Relaxed structures from a DFT study of interstitial Ni in ScAl7N8 (Cm)

They can include metastable forms and reference structures, such as a clean host or a free molecule. Learned potentials proposed many of the starting structures, and made any amorphous part.

A periodic cell (Al56N64NiSc8), relaxed in r2SCAN:
129
Lattice="-10.0372 -6.3218 -0.0035 10.0372 -6.3218 0.0035 0.0141 -6.3218 10.9645" pbc="T T T"
Al 0.005 -9.483 0.023
N 1.967 -9.483 0.012
Al -5.006 -6.327 0.02
N -3.063 -6.314 0.024
Sc -0.03 -6.32 0
Al 5.032 -6.316 0.025
N 6.975 -6.331 0.029
Sc 10.007 -6.325 0.004
N -2.988 -3.161 0.005
Al 0 -3.161 0.036
N 1.955 -3.161 0.03
Sc 4.991 -3.16 0.027
Al -2.504 -11.05 0.939
Al 2.528 -11.096 0.913
Al -7.499 -7.889 0.945
Al -2.505 -7.916 0.938
Al 2.528 -7.87 0.914
Al 2.538 -4.754 0.948
N -0.627 -10.968 0.972
N -0.627 -7.998 0.971
Al 7.544 -7.921 0.954
N -5.619 -7.801 1.001
N 4.406 -7.798 0.969
N -5.631 -4.846 0.966
N 4.419 -4.841 1.003
Al -2.493 -4.723 0.951
N -0.612 -4.654 0.982
N -0.611 -1.668 0.982
Al -0.038 -11.069 2.725
N 1.859 -11.094 2.702
Al -9.998 -7.916 2.727
N -8.098 -7.906 2.748
Al -0.038 -7.897 2.724
N 1.859 -7.872 2.702
Al 5.016 -7.886 2.728
Al -5.021 -4.758 2.724
Al 0.039 -4.727 2.73
N -3.099 -11.084 2.758
Al -5.013 -7.876 2.767
N -3.099 -7.883 2.758
N 6.923 -7.907 2.767
Al 5.023 -4.766 2.769
N -3.114 -4.737 2.763
N 1.939 -4.737 2.752
Al 2.406 -9.483 3.448
N -0.638 -9.483 3.538
N 4.296 -9.482 3.486
N -0.568 -3.161 3.476
Al 2.491 -12.643 3.639
Al -2.538 -9.483 3.641
Al 7.587 -9.483 3.629
N -5.661 -6.3 3.57
Al 2.49 -6.322 3.638
N 4.375 -6.343 3.571
Al -2.461 -12.658 3.659
N -0.549 -12.654 3.655
Al -7.502 -9.482 3.668
N -5.571 -9.482 3.662
Al -2.46 -6.309 3.657
N -0.548 -6.311 3.654
Al 4.11 -9.48 5.325
N 2.162 -9.482 5.418
N -2.921 -12.624 5.486
Al 0.022 -12.629 5.499
N 1.955 -12.641 5.483
Sc 5.042 -12.565 5.506
N -8.034 -9.481 5.479
Al -5.014 -9.481 5.506
N -3.048 -9.484 5.493
Sc 0.027 -9.483 5.454
N 7.583 -9.482 5.487
Sc 9.874 -9.482 5.493
Sc 5.037 -6.393 5.505
N -2.916 -6.348 5.484
Al 0.022 -6.338 5.498
N 1.955 -6.323 5.482
Al -2.37 -14.157 6.441
Al 2.522 -14.248 6.412
Al -2.471 -11.06 6.424
Al 7.67 -11.137 6.444
Al -7.517 -11.037 6.408
N -5.614 -10.998 6.443
Ni 5.93 -9.511 6.351
N -5.613 -7.962 6.442
Al -2.469 -7.909 6.424
N -0.501 -14.061 6.517
N -0.57 -11.12 6.465
Al 2.446 -11.131 6.491
N 4.306 -10.949 6.522
N 4.307 -8.011 6.516
N -0.568 -7.846 6.465
Al 2.447 -7.832 6.491
N -0.499 -4.905 6.516
N 1.959 -14.202 8.25
N -8.078 -11.085 8.246
Al -5.001 -11.051 8.209
N -3.087 -11.048 8.235
Al -5.001 -7.915 8.209
N -3.087 -7.92 8.235
Al 5.042 -7.943 8.249
N -3.073 -14.228 8.26
Al 0.057 -14.192 8.256
Al -9.98 -11.096 8.252
Al -0.017 -11.077 8.251
N 1.883 -11.075 8.273
N 6.966 -11.064 8.267
Al 5.042 -11.025 8.255
Al -0.016 -7.89 8.251
N 1.884 -7.891 8.273
N -0.646 -12.639 9.044
N -5.645 -9.483 9.01
N -0.645 -6.328 9.043
Al -2.431 -15.806 9.144
N -0.513 -15.805 9.142
Al 2.511 -15.805 9.117
N -5.544 -12.654 9.135
Al 7.513 -12.655 9.143
Al -7.457 -12.647 9.143
Al -2.525 -12.636 9.138
Al 2.579 -12.641 9.147
N 4.493 -12.635 9.14
Al -2.466 -9.483 9.148
Al 2.481 -9.483 9.146
N 4.359 -9.483 9.07
N -0.553 -9.483 9.158
N -2.967 -15.805 10.961
Sc 4.994 -15.805 10.955
N -7.979 -12.657 10.95
N 2.058 -12.63 10.954

A periodic cell (Al56N64NiSc8, charge -2), relaxed in r2SCAN:
129
Lattice="-10.0372 -6.3218 -0.0035 10.0372 -6.3218 0.0035 0.0141 -6.3218 10.9645" pbc="T T T"
Sc 0.017 -12.623 0.009
N -2.956 -9.47 0
Al 0.03 -9.475 0.043
N 1.988 -9.482 0.036
Sc 5.016 -9.495 0.048
N -7.948 -6.315 0
N -3.04 -6.312 0.017
Sc 0.009 -6.326 -0.001
N 2.078 -6.318 0.005
Al 5.048 -6.313 0.03
N 6.996 -6.307 0.024
Sc 5.016 -3.158 0.001
N -2.949 -3.147 0.001
Al 0.041 -3.147 0.025
N 1.993 -3.149 0.021
Al -4.985 -6.308 0.054
Al -2.486 -11.037 0.947
Al -7.463 -7.881 0.945
Al -2.489 -7.902 0.949
Al 7.568 -7.895 0.937
Al 2.558 -4.751 0.95
Al -2.443 -4.717 0.928
Al 2.579 -11.078 0.979
N -0.611 -10.959 0.984
N -0.611 -7.99 0.982
Al 2.555 -7.879 0.955
N -5.588 -7.816 0.983
N 4.434 -7.786 0.976
N -5.584 -4.84 1.044
N 4.44 -4.827 0.995
N -0.554 -4.647 0.953
N -0.586 -1.649 0.966
N 1.865 -11.062 2.744
Al -0.017 -11.041 2.743
Al -9.965 -7.889 2.712
N -8.092 -7.909 2.73
Al -0.01 -7.896 2.738
N 1.864 -7.869 2.728
Al 5.015 -7.879 2.744
N 6.951 -7.846 2.739
N -2.983 -4.729 2.692
Al 0.06 -4.723 2.722
Al -5.004 -11.07 2.76
N -3.092 -11.061 2.761
Al -5.018 -7.874 2.766
N -3.095 -7.874 2.761
N 1.963 -4.731 2.751
Al 5.063 -11.053 2.926
N -0.493 -3.134 3.45
N -0.656 -9.468 3.532
N 4.257 -9.379 3.522
N -5.738 -6.371 3.526
Al 2.473 -12.644 3.642
Al -2.54 -9.464 3.649
Al 2.441 -9.458 3.6
Al 7.692 -9.365 3.581
Al 2.505 -6.322 3.64
N 4.392 -6.309 3.552
Al -2.455 -12.628 3.666
N -0.545 -12.639 3.66
Al -7.487 -9.474 3.676
N -5.553 -9.485 3.667
Al -2.411 -6.321 3.665
N -0.5 -6.309 3.664
Ni 6.542 -10.796 4.734
Al 4.756 -9.676 5.413
N 1.936 -12.655 5.484
N -2.947 -12.64 5.495
Al 0.035 -12.63 5.513
Sc 5.012 -12.517 5.465
N -7.99 -9.484 5.488
Al -5.006 -9.472 5.523
N -3.034 -9.49 5.508
Sc -0.048 -9.485 5.477
N 2.013 -9.498 5.47
Sc 9.89 -9.473 5.494
N 7.718 -9.405 5.536
N -2.841 -6.368 5.52
Sc 5.007 -6.38 5.492
Al 0.054 -6.348 5.523
N 2.01 -6.347 5.497
Al 2.555 -14.242 6.42
Al -2.481 -11.074 6.432
Al -7.5 -11.043 6.418
N 4.426 -8.08 6.448
Al -2.461 -7.898 6.444
Al 2.543 -7.944 6.426
Al -2.35 -14.169 6.46
N -0.477 -14.046 6.541
N -0.595 -11.145 6.489
Al 2.4 -11.092 6.474
Al 7.722 -11.091 6.541
N -5.597 -10.999 6.467
N -5.596 -7.998 6.48
N -0.563 -7.836 6.496
N -0.441 -4.901 6.542
N 4.182 -11.04 6.623
N -3.067 -14.238 8.241
Al -4.987 -11.05 8.231
N -3.074 -11.046 8.247
Al 5.032 -11.05 8.231
Al 5.063 -7.956 8.203
Al -4.989 -7.916 8.224
Al 0.039 -7.884 8.246
N 1.948 -7.891 8.249
Al 0.082 -14.188 8.264
N 1.981 -14.209 8.271
Al -9.934 -11.09 8.27
N -8.041 -11.08 8.269
Al -0.019 -11.079 8.265
N 1.858 -11.081 8.305
N 6.967 -11.046 8.281
N -3.072 -7.912 8.254
N 4.394 -9.484 9.047
Al -2.418 -15.796 9.145
Al 2.551 -15.802 9.148
Al -7.417 -12.654 9.146
N -5.509 -12.664 9.141
Al -2.523 -12.649 9.136
N -0.646 -12.648 9.058
Al 2.6 -12.633 9.148
Al 7.536 -12.644 9.143
N -5.609 -9.49 9.057
Al -2.447 -9.471 9.149
Al 2.511 -9.492 9.128
N -0.612 -6.323 9.057
N -0.493 -15.804 9.158
N 4.511 -12.642 9.169
N -0.535 -9.467 9.158

A periodic cell (Al56N64NiSc8, charge -1, atomic moments summing to 0.6 μB), relaxed in r2SCAN:
129
Lattice="-10.0372 -6.3218 -0.0035 10.0372 -6.3218 0.0035 0.0141 -6.3218 10.9645" pbc="T T T"
Sc 0.006 -12.632 0.002
N -2.956 -9.476 -0.001
Al 0.027 -9.48 0.036
N 1.983 -9.485 0.026
Sc 5.012 -9.491 0.024
Al -4.99 -6.318 0.037
N -3.042 -6.317 0.016
Sc 0.002 -6.325 0
N 2.07 -6.321 0.004
Al 5.044 -6.319 0.031
N 6.993 -6.312 0.022
Al 0.032 -3.154 0.026
N 1.985 -3.157 0.019
Al -2.482 -11.042 0.946
Al -7.471 -7.888 0.94
Al -2.484 -7.909 0.944
Al 2.551 -7.885 0.947
Al 7.567 -7.899 0.931
Al 2.557 -4.755 0.947
Al -2.457 -4.723 0.928
Al 2.56 -11.082 0.957
N -0.604 -10.965 0.984
N -0.604 -7.994 0.984
N -5.593 -7.817 0.981
N 4.431 -7.798 0.981
N -5.601 -4.842 1.011
N 4.438 -4.833 0.994
N -0.572 -4.65 0.967
N -0.588 -1.657 0.97
N 1.886 -11.061 2.742
Al -0.004 -11.044 2.742
Al -9.967 -7.894 2.714
N -8.089 -7.912 2.733
Al 0.009 -7.911 2.737
N 1.893 -7.891 2.735
Al 5.027 -7.881 2.743
N 6.952 -7.848 2.736
N -3.035 -4.746 2.702
Al 0.061 -4.728 2.725
Al -5.003 -11.075 2.757
N -3.09 -11.066 2.758
Al 5.036 -11.078 2.828
Al -5.014 -7.885 2.757
N -3.094 -7.889 2.756
N 1.959 -4.737 2.751
N -0.645 -9.475 3.537
N -5.714 -6.358 3.524
N -0.513 -3.14 3.462
Al 2.479 -12.647 3.638
Al -2.53 -9.476 3.646
Al 2.479 -9.472 3.609
N 4.331 -9.422 3.562
Al 7.68 -9.363 3.567
Al -2.404 -6.351 3.649
Al 2.51 -6.327 3.639
N 4.395 -6.319 3.552
Al -2.448 -12.626 3.664
N -0.535 -12.641 3.659
Al -7.49 -9.481 3.673
N -5.557 -9.487 3.666
N -0.5 -6.318 3.66
Ni 6.558 -10.83 4.715
Al 4.764 -9.629 5.447
N 1.953 -12.653 5.486
N -2.947 -12.633 5.49
Al 0.038 -12.63 5.51
Sc 4.993 -12.573 5.472
N -8.018 -9.488 5.483
Al -5.002 -9.478 5.517
N -3.036 -9.489 5.503
Sc -0.024 -9.484 5.476
N 2.049 -9.498 5.471
Sc 9.881 -9.474 5.494
N 7.588 -9.409 5.541
N -2.885 -6.365 5.507
Sc 5.012 -6.362 5.49
Al 0.06 -6.348 5.517
N 2.008 -6.346 5.495
Al 2.536 -14.252 6.42
Al -2.474 -11.07 6.431
Al -7.506 -11.042 6.417
Al -2.465 -7.902 6.438
Al 2.547 -7.934 6.429
Al -2.376 -14.158 6.464
N -0.5 -14.059 6.525
N -0.587 -11.143 6.481
Al 2.436 -11.089 6.467
N -5.606 -10.99 6.464
N 4.435 -8.062 6.453
N -5.61 -8.001 6.471
N -0.572 -7.831 6.484
N -0.461 -4.898 6.529
Al 7.716 -11.105 6.553
N 4.245 -11.027 6.59
N -3.069 -14.236 8.245
Al -4.989 -11.051 8.225
Al 5.036 -11.054 8.241
N -3.076 -11.048 8.242
Al 5.063 -7.95 8.213
Al -4.992 -7.919 8.221
N -3.077 -7.915 8.247
Al 0.034 -7.887 8.239
N 1.944 -7.894 8.243
Al 0.071 -14.192 8.257
N 1.97 -14.211 8.262
Al -9.944 -11.092 8.266
N -8.053 -11.083 8.261
Al -0.006 -11.081 8.256
N 1.88 -11.084 8.286
N 6.962 -11.051 8.28
N -5.621 -9.489 9.042
N 4.392 -9.486 9.042
N -0.619 -6.327 9.046
Al -2.421 -15.797 9.145
Al 2.538 -15.805 9.138
Al -7.428 -12.655 9.14
N -5.518 -12.663 9.135
Al 7.531 -12.65 9.144
Al -2.519 -12.645 9.134
N -0.64 -12.646 9.051
Al 2.593 -12.641 9.148
Al -2.444 -9.476 9.143
Al 2.508 -9.492 9.128
N -0.5 -15.806 9.151
N 4.506 -12.647 9.163
N -0.531 -9.473 9.153
N -7.946 -12.646 10.959
N -2.939 -9.473 10.962
Sc 5.028 -9.485 10.965

A periodic cell (Al56N64NiSc8, charge +1, atomic moments summing to 0.9 μB), relaxed in r2SCAN:
129
Lattice="-10.0372 -6.3218 -0.0035 10.0372 -6.3218 0.0035 0.0141 -6.3218 10.9645" pbc="T T T"
Al 0.007 -9.483 0.018
N 1.968 -9.483 0.007
Al -5.004 -6.326 0.021
N -3.061 -6.314 0.018
Al 5.034 -6.318 0.024
N 6.977 -6.33 0.022
N -2.985 -3.161 0.003
Al 0.003 -3.161 0.036
N 1.959 -3.161 0.026
Sc 4.99 -3.161 0.026
Al 2.528 -11.098 0.904
Al -2.502 -11.05 0.933
Al -7.5 -7.889 0.942
Al -2.502 -7.916 0.933
Al 2.528 -7.868 0.904
Al 2.537 -4.755 0.946
N -0.625 -10.969 0.964
N -0.626 -7.997 0.964
Al 7.546 -7.922 0.954
N -5.618 -7.802 0.995
N 4.407 -7.798 0.964
N -5.63 -4.846 0.961
N 4.419 -4.842 0.998
Al -2.491 -4.721 0.951
N -0.61 -4.652 0.986
N -0.61 -1.67 0.986
Al -0.037 -11.072 2.716
N 1.861 -11.1 2.694
N -8.099 -7.91 2.747
Al -0.037 -7.894 2.716
N 1.861 -7.866 2.694
Al 5.018 -7.881 2.718
Al -5.019 -4.763 2.715
Al 0.038 -4.725 2.732
Al 0.038 -1.597 2.732
N -3.093 -11.084 2.755
Al -5.007 -7.88 2.757
N -3.093 -7.881 2.755
N 6.924 -7.909 2.774
Al 5.03 -4.764 2.76
N -3.113 -4.735 2.771
N 1.938 -4.734 2.751
Al 2.393 -9.483 3.419
N -0.631 -9.483 3.53
N 4.299 -9.483 3.48
N -0.581 -3.161 3.499
Al 2.496 -12.648 3.628
Al -2.531 -9.483 3.633
Al 7.58 -9.483 3.633
N -5.656 -6.304 3.561
Al 2.496 -6.319 3.627
N 4.381 -6.34 3.564
Al -2.457 -12.655 3.656
N -0.544 -12.654 3.657
Al -7.489 -9.483 3.658
N -5.562 -9.483 3.657
Al -2.456 -6.311 3.656
N -0.544 -6.311 3.657
Al 4.05 -9.483 5.288
Sc 0.015 -9.483 5.449
N 2.154 -9.483 5.412
N -2.928 -12.635 5.49
Al 0.047 -12.622 5.489
N 1.984 -12.638 5.483
Sc 5.032 -12.595 5.493
N -8.017 -9.483 5.474
Al -5.005 -9.483 5.499
N -3.039 -9.483 5.488
N 7.513 -9.483 5.532
Sc 9.93 -9.483 5.491
Sc 5.031 -6.371 5.492
N -2.927 -6.331 5.49
Al 0.047 -6.344 5.489
N 1.984 -6.329 5.483
Al 2.532 -14.251 6.414
Al -2.466 -11.059 6.423
Al -7.505 -11.037 6.41
N -5.606 -10.996 6.442
Ni 5.864 -9.485 6.353
N -5.606 -7.97 6.442
Al -2.466 -7.907 6.423
Al -2.319 -14.12 6.465
N -0.474 -14.066 6.501
Al 7.719 -11.168 6.469
N -0.564 -11.127 6.459
Al 2.454 -11.127 6.491
N 4.348 -10.921 6.498
N 4.348 -8.045 6.498
N -0.564 -7.838 6.459
Al 2.455 -7.839 6.491
N -0.473 -4.9 6.501
N -3.078 -14.23 8.234
N 1.966 -14.205 8.245
N -8.071 -11.083 8.242
Al -0.009 -11.077 8.246
N 6.959 -11.058 8.238
Al -4.993 -11.046 8.209
N -3.082 -11.047 8.232
Al -4.993 -7.92 8.209
N -3.082 -7.92 8.231
Al -0.009 -7.888 8.246
Al -5.003 -14.246 8.265
Al 0.07 -14.194 8.255
Al -9.966 -11.093 8.251
N 1.898 -11.076 8.267
Al 5.034 -11.041 8.269
N 1.898 -7.89 8.267
N -0.643 -12.644 9.032
N -5.639 -9.483 9.008
N -0.643 -6.322 9.032
Al -2.428 -15.805 9.139
N -0.514 -15.805 9.131
Al 2.518 -15.805 9.117
Al 7.515 -12.657 9.138
Al -7.458 -12.642 9.145
N -5.544 -12.648 9.132
Al -2.522 -12.631 9.135
Al 2.579 -12.645 9.148
N 4.493 -12.64 9.135
Al -2.458 -9.483 9.147
Al 2.483 -9.483 9.148
N 4.367 -9.483 9.058
N -0.543 -9.482 9.153
N -7.982 -12.659 10.946
N 2.055 -12.629 10.949
N -2.968 -15.805 10.95
Sc 4.998 -15.805 10.953
Sc -0.019 -12.638 10.961
Sc 10.018 -12.649 10.965

A periodic cell (Al56N64NiSc8, charge +3, atomic moments summing to 0.9 μB), relaxed in r2SCAN:
129
Lattice="-10.0372 -6.3218 -0.0035 10.0372 -6.3218 0.0035 0.0141 -6.3218 10.9645" pbc="T T T"
Al 0.038 -9.483 0.014
N 1.995 -9.483 0.017
N -7.989 -6.331 0
N 2.048 -6.313 0.004
N 1.964 -3.161 0.017
N -2.893 -3.16 0.13
Al 2.542 -11.079 0.94
Al -2.464 -11.003 0.946
Al -2.464 -7.962 0.946
Al -7.485 -7.893 0.945
Al 2.542 -7.886 0.94
Al 7.386 -7.685 0.87
Al -2.652 -4.958 0.866
Al 2.552 -4.75 0.948
N -0.576 -10.983 0.98
N -0.576 -7.983 0.98
N -5.625 -7.828 0.996
N 4.451 -7.797 0.974
N -5.586 -4.847 0.97
N 4.412 -4.816 0.999
N -0.678 -4.614 1.015
N -0.677 -1.706 1.015
Ni -1.732 -3.16 1.8
Al -4.989 -11.074 2.747
Al 0.045 -11.027 2.746
Al -4.989 -7.891 2.747
Al 0.045 -7.939 2.746
Al 4.998 -7.877 2.746
N 6.967 -7.91 2.739
Al -5.039 -4.767 2.743
N -3.07 -4.734 2.736
Al 0.076 -14.151 2.773
N -3.077 -11.081 2.751
N 1.955 -11.048 2.756
N -8.105 -7.916 2.757
N -3.077 -7.885 2.752
N 1.955 -7.918 2.755
Al 0.075 -4.814 2.773
N 1.932 -4.728 2.761
N -0.75 -3.16 3.414
N -0.627 -9.483 3.544
N -5.637 -6.325 3.543
N 4.4 -6.319 3.546
Al -2.43 -12.61 3.684
N -0.523 -12.627 3.67
Al 2.517 -12.635 3.655
Al -7.443 -9.483 3.663
N -5.541 -9.483 3.665
Al -2.511 -9.483 3.652
Al 2.577 -9.483 3.667
N 4.53 -9.483 3.673
Al -2.429 -6.356 3.684
N -0.523 -6.338 3.669
Al 2.516 -6.331 3.655
Al 7.284 -9.482 3.829
Sc -0.042 -3.161 5.423
Sc 5 -12.651 5.495
N -2.957 -12.65 5.487
Al 0.039 -12.643 5.527
N 1.98 -12.649 5.497
N -8.018 -9.483 5.463
Al -4.984 -9.483 5.515
N -3.032 -9.483 5.505
Sc -0.01 -9.483 5.487
N 2.067 -9.483 5.481
N -2.957 -6.316 5.487
Al 0.039 -6.323 5.527
N 1.98 -6.317 5.497
Sc 4.999 -6.314 5.495
Al 4.976 -9.483 5.569
N 6.945 -9.482 5.599
Al 2.539 -14.245 6.427
Al -2.475 -11.073 6.436
Al 2.534 -11.056 6.434
Al -7.499 -11.042 6.424
Al -2.475 -7.892 6.436
Al 2.534 -7.91 6.433
Al -2.477 -14.197 6.458
N -0.587 -14.158 6.455
N -0.594 -11.163 6.475
Al 7.561 -11.09 6.462
N -5.612 -10.962 6.472
N 4.41 -10.986 6.484
N -5.612 -8.004 6.472
N 4.41 -7.98 6.484
N -0.594 -7.802 6.475
N -0.586 -4.807 6.455
N -3.093 -14.246 8.237
Al 0.032 -14.223 8.227
N 1.932 -14.214 8.237
Al -10.005 -11.065 8.223
N -8.105 -11.074 8.233
Al 0.029 -11.096 8.222
N 1.923 -11.076 8.242
Al -5.005 -11.046 8.231
Al 5.035 -11.043 8.234
N 6.945 -11.042 8.241
Al -5.005 -7.919 8.23
Al 0.03 -7.869 8.222
N 1.923 -7.89 8.242
Al 5.035 -7.922 8.234
N -3.085 -11.044 8.27
N -3.085 -7.921 8.27
N -0.633 -12.655 9.038
N -5.64 -9.483 9.04
N 4.385 -9.483 9.035
N -0.633 -6.311 9.038
Al -2.438 -15.805 9.136
N -0.523 -15.805 9.145
Al 2.506 -15.805 9.117
Al -2.52 -12.672 9.091
Al -7.473 -12.643 9.122
N -5.563 -12.647 9.131
Al 2.564 -12.645 9.125
N 4.474 -12.641 9.135
Al 7.518 -12.615 9.095
Al -2.411 -9.483 9.125
N -0.522 -9.483 9.139
Al 2.512 -9.483 9.106
N -3.093 -12.758 10.923
N 6.944 -12.529 10.927
Al 0.097 -9.482 10.909
N -2.94 -15.805 10.958
Sc 4.999 -15.804 10.962
Al -5.052 -12.69 10.958
Sc 0 -12.635 10.958
Al 4.985 -12.598 10.962
Sc 5.028 -9.483 10.958
Sc 0.001 -6.33 10.958

A periodic cell (Al28N32NiSc4, charge +2, atomic moments summing to 1.8 μB), relaxed in r2SCAN:
65
Lattice="-5.0116 6.3218 5.4805 5.0116 6.3218 -5.4805 -5.0257 6.3218 -5.484" pbc="T T T"
Al -0.05 11.139 -8.129
N -0.58 9.455 -7.465
Al -2.497 9.455 -7.319
Al -2.454 12.655 -7.295
N -0.541 12.678 -7.274
Al 0.071 6.311 -5.451
Al -4.969 9.455 -5.46
N -3.01 9.455 -5.478
Sc 0.008 9.454 -5.481
N 2.075 9.455 -5.488
Sc -5 12.639 -5.488
N -2.93 12.627 -5.485
Sc -4.999 18.915 -5.488
N -2.725 15.776 -5.41
Al -2.455 7.856 -4.571
Al -2.456 11.054 -4.57
Al -2.306 14.124 -4.57
N -0.577 7.78 -4.514
Al 2.568 7.906 -4.538
N -5.591 7.954 -4.521
N -5.591 10.956 -4.52
N -0.577 11.13 -4.515
N -5.629 14.311 -4.46
N -5.629 17.242 -4.461
Ni -4.148 15.777 -3.967
N -3.099 4.667 -2.782
Al -4.994 7.899 -2.765
N -3.099 7.854 -2.772
Al 0.033 7.854 -2.757
Al -4.993 11.01 -2.765
N -3.099 11.057 -2.771
Al 0.032 11.056 -2.758
N -3.099 14.243 -2.782
Al 0.067 4.736 -2.696
N 1.97 4.74 -2.689
N 1.94 7.879 -2.724
Al -5.062 14.093 -2.648
N -5.604 9.455 -1.959
Al -2.54 9.455 -1.994
Al -2.498 6.296 -1.863
N -0.624 6.298 -1.936
N -0.617 9.455 -1.932
Al -2.498 12.614 -1.862
N -0.623 12.612 -1.937
Al -2.396 3.133 -1.798
N -0.499 3.133 -1.825
Al -7.506 9.456 -1.823
Al -7.465 12.576 -1.814
N -5.553 12.553 -1.793
Al -0.83 9.455 -0.117
Al -4.941 6.276 0.029
N -3.006 6.268 -0.007
Sc -5.019 9.455 -0.017
N -2.811 9.455 -0.039
N -7.941 12.605 -0.004
N -3.006 12.643 -0.007
Al -2.444 4.682 0.942
Al -7.318 11.107 0.91
N -5.457 7.76 1.007
Al -2.542 7.811 0.988
N -5.458 11.149 1.007
Al -2.542 11.1 0.987
N -3.072 4.71 2.756
N -3.041 7.848 2.792
Al -4.944 7.853 2.783

A periodic cell (Al28N32NiSc4, charge +2, atomic moments summing to 1.9 μB), relaxed in r2SCAN:
65
Lattice="-5.0116 6.3218 5.4805 5.0116 6.3218 -5.4805 -5.0257 6.3218 -5.484" pbc="T T T"
Al 0.02 11.037 -8.209
N -0.623 9.481 -7.418
Al -2.504 9.499 -7.343
Al -2.416 12.635 -7.31
N -0.506 12.631 -7.298
Sc 0.015 9.466 -5.487
N 2.134 9.488 -5.485
N -3.129 9.599 -5.542
N -2.948 12.651 -5.503
N -3.069 15.741 -5.51
Al -5.014 15.767 -5.473
N -3.006 6.333 -5.438
Al -0.006 12.641 -5.428
Al 2.615 7.93 -4.553
Al -3.171 8.043 -4.615
Al -2.467 11.094 -4.556
Al -2.463 14.195 -4.552
N -0.395 7.783 -4.5
N -5.406 8.018 -4.521
N -5.627 11.024 -4.499
N -0.589 11.134 -4.505
N -5.617 14.296 -4.504
N -5.573 17.249 -4.488
Ni -1.642 6.508 -3.765
N 1.95 4.769 -2.756
Al -4.972 11.061 -2.753
Al 0.046 11.082 -2.756
Al 0.065 4.743 -2.741
N -3.068 4.755 -2.741
Al -5.03 7.918 -2.669
N -3.084 7.899 -2.719
N 2.045 7.894 -2.735
Al 0.155 7.959 -2.728
N -3.071 11.04 -2.75
Al -4.987 14.244 -2.75
N -3.079 14.247 -2.748
N -0.666 6.356 -1.994
N -0.615 12.651 -2.003
Al -2.439 3.157 -1.851
N -0.539 3.18 -1.878
Al -7.496 9.494 -1.851
N -5.62 9.504 -1.93
Al -2.483 12.643 -1.91
Al -2.417 9.494 -1.839
N -0.503 9.489 -1.834
N -5.517 12.648 -1.827
Al -7.435 12.663 -1.812
Al -2.624 6.312 -1.688
Sc -0.112 12.575 -0.063
Al -4.828 12.664 -0.062
Al -0.062 3.269 -0.049
Sc 0.007 6.34 -0.029
Sc -5.012 9.522 0.005
N -2.941 9.478 -0.012
N -2.89 12.637 -0.017
N -3.075 6.324 0.089
Al -7.618 10.944 0.869
Al -2.423 11.023 0.934
Al -2.469 4.743 0.98
N -5.595 7.84 0.965
Al -2.469 7.92 0.969
N -5.651 11.234 0.97
Al -4.966 7.895 2.723
N -3.06 4.764 2.787
N -3.065 7.9 2.776

A periodic cell (Al28N32NiSc4), relaxed in r2SCAN:
65
Lattice="-5.0116 6.3218 5.4805 5.0116 6.3218 -5.4805 -5.0257 6.3218 -5.484" pbc="T T T"
Al 0.029 11.037 -8.186
N -0.653 9.477 -7.412
Al -2.532 9.464 -7.307
N -0.543 12.636 -7.306
Al -2.455 12.65 -7.301
Al -2.553 15.803 -7.327
Al -5 9.48 -5.455
N -3.053 9.467 -5.471
Sc -0.017 9.458 -5.479
N 2.052 9.489 -5.481
Sc -5.031 12.628 -5.475
N -2.962 12.653 -5.493
Al -5.006 15.785 -5.454
N -3.062 15.805 -5.474
Al -0.022 6.304 -5.449
N 2.011 6.413 -5.423
Al -2.503 7.866 -4.553
Al -2.474 11.072 -4.582
Al -2.484 14.223 -4.561
N -0.623 7.795 -4.486
Al 2.554 7.948 -4.519
N -5.605 7.998 -4.494
N -5.631 10.961 -4.498
N -0.596 11.144 -4.513
N -5.615 14.299 -4.494
N -5.582 17.268 -4.463
N -3.082 11.046 -2.826
Al 0.015 11.076 -2.754
N -3.101 14.284 -2.755
N -3.094 4.725 -2.707
N 1.916 4.747 -2.677
Al 0 4.755 -2.721
Al -5.007 7.909 -2.734
N -3.099 7.876 -2.739
Al 0.033 7.857 -2.743
N 1.927 7.883 -2.72
Al -5.032 11.033 -2.733
Al -5.014 14.241 -2.735
N -5.699 9.455 -1.96
N -0.601 12.66 -1.974
N -0.64 6.32 -1.924
Al -2.389 9.373 -1.879
Al -2.447 12.757 -1.94
Al -2.446 3.175 -1.819
N -0.535 3.152 -1.819
Al -2.521 6.304 -1.831
N -0.506 9.463 -1.837
Al -7.5 12.634 -1.826
N -5.593 12.658 -1.836
Ni -3.362 11.084 -0.882
Al -4.996 6.322 0.026
N -3.048 6.306 0.018
N -2.929 9.4 0.034
Sc -5.061 9.502 -0.012
N -8.021 12.632 -0.007
Sc -0.063 12.634 -0.005
Al -2.482 4.724 0.943
N -5.618 7.808 0.981
Al -2.47 7.877 0.957
Al -7.533 11.075 0.951
N -5.668 11.158 1.026
Al -2.408 11.009 1.077
N -3.097 4.749 2.749
Al -4.971 7.903 2.726
N -3.079 7.884 2.761
